Relaxed surfaces of PtZn3 (I4/mmm)

Miller indices refer to the conventional cell with roughly a = 3.7 Å, c = 7.9 Å. A slab's termination, or an adsorbate's site, needn't be the most stable one. Unless it was free, the lattice is the bulk crystal's, which may come from another functional.

A (112) slab with O added as an adsorbate (OPt8Zn24), relaxed in RPBE with the first 16 atoms held:
33
Lattice="4.891 5.4071 0 -4.891 5.4071 0 0 0 20.979" pbc="T T F"
Zn -0.903 1.38 5.726
Zn -0.903 4.027 5.726
Zn -3.365 5.407 5.672
Zn 1.526 5.407 5.672
Zn -0.903 6.787 5.726
Zn -0.903 9.434 5.726
Pt 1.547 2.704 6.011
Pt 1.547 8.111 6.011
Zn -0.017 2.704 8.124
Zn -2.422 4.091 8.099
Zn 2.469 4.091 8.099
Pt -4.853 5.407 8.141
Pt 0.038 5.407 8.141
Zn -2.422 6.724 8.099
Zn 2.469 6.724 8.099
Zn -0.017 8.111 8.124
Pt -1.528 2.704 10.305
Zn -1.444 5.395 10.338
Zn 3.447 5.42 10.338
Zn 0.928 6.796 10.333
Zn 0.928 9.425 10.333
Zn 0.914 1.389 10.433
Zn 0.914 4.018 10.433
Pt -1.583 8.111 10.377
Pt -2.96 5.299 12.416
Pt 1.931 5.516 12.416
Zn -0.576 6.753 12.706
Zn 1.825 8.111 12.717
Zn -0.576 9.469 12.706
Zn -0.571 1.176 12.971
Zn 2.038 2.704 12.954
Zn -0.571 4.231 12.971
O 0.279 2.704 13.796

A (112) slab with O added as an adsorbate (OPt8Zn24), relaxed in RPBE with the first 16 atoms held:
33
Lattice="4.891 5.4071 0 -4.891 5.4071 0 0 0 20.979" pbc="T T F"
Zn -0.903 1.38 5.726
Zn -0.903 4.027 5.726
Zn -3.365 5.407 5.672
Zn 1.526 5.407 5.672
Zn -0.903 6.787 5.726
Zn -0.903 9.434 5.726
Pt 1.547 2.704 6.011
Pt 1.547 8.111 6.011
Zn -0.017 2.704 8.124
Zn -2.422 4.091 8.099
Zn 2.469 4.091 8.099
Pt -4.853 5.407 8.141
Pt 0.038 5.407 8.141
Zn -2.422 6.724 8.099
Zn 2.469 6.724 8.099
Zn -0.017 8.111 8.124
Pt -1.523 2.702 10.273
Pt -1.556 8.109 10.287
Zn 0.954 1.392 10.381
Zn 0.953 4.013 10.38
Zn -1.475 5.414 10.401
Zn 3.416 5.397 10.401
Zn 0.892 6.816 10.364
Zn 0.891 9.404 10.364
Pt -3.132 5.313 12.449
Pt 1.757 5.498 12.448
Zn -0.569 1.365 12.704
Zn -0.569 4.04 12.706
Zn 1.994 8.109 12.747
Zn -0.607 6.581 12.982
Zn -0.606 9.641 12.987
Zn 1.703 2.702 13.059
O -1.403 8.11 13.847

A (112) slab with CO added as an adsorbate (COPt8Zn24), relaxed in RPBE with the first 16 atoms held:
34
Lattice="4.891 5.4071 0 -4.891 5.4071 0 0 0 20.979" pbc="T T F"
Zn -0.903 1.38 5.726
Zn -0.903 4.027 5.726
Zn -3.365 5.407 5.672
Zn 1.526 5.407 5.672
Zn -0.903 6.787 5.726
Zn -0.903 9.434 5.726
Pt 1.547 2.704 6.011
Pt 1.547 8.111 6.011
Zn -0.017 2.704 8.124
Zn -2.422 4.091 8.099
Zn 2.469 4.091 8.099
Pt -4.853 5.407 8.141
Pt 0.038 5.407 8.141
Zn -2.422 6.724 8.099
Zn 2.469 6.724 8.099
Zn -0.017 8.111 8.124
Pt -1.533 2.699 10.313
Zn 0.933 4.016 10.33
Zn 3.447 5.407 10.337
Zn 0.933 6.797 10.33
Pt -1.533 8.115 10.313
Zn 0.963 1.35 10.434
Zn -1.526 5.407 10.403
Zn 0.963 9.464 10.433
Pt 1.864 5.407 12.432
Zn -0.511 4.047 12.64
Zn -0.51 6.767 12.641
Zn -0.644 1.333 12.71
Zn 1.861 2.751 12.748
Zn 1.861 8.062 12.748
Zn -0.644 9.481 12.71
Pt -2.98 5.406 12.758
C -2.926 5.405 14.653
O -2.899 5.402 15.812
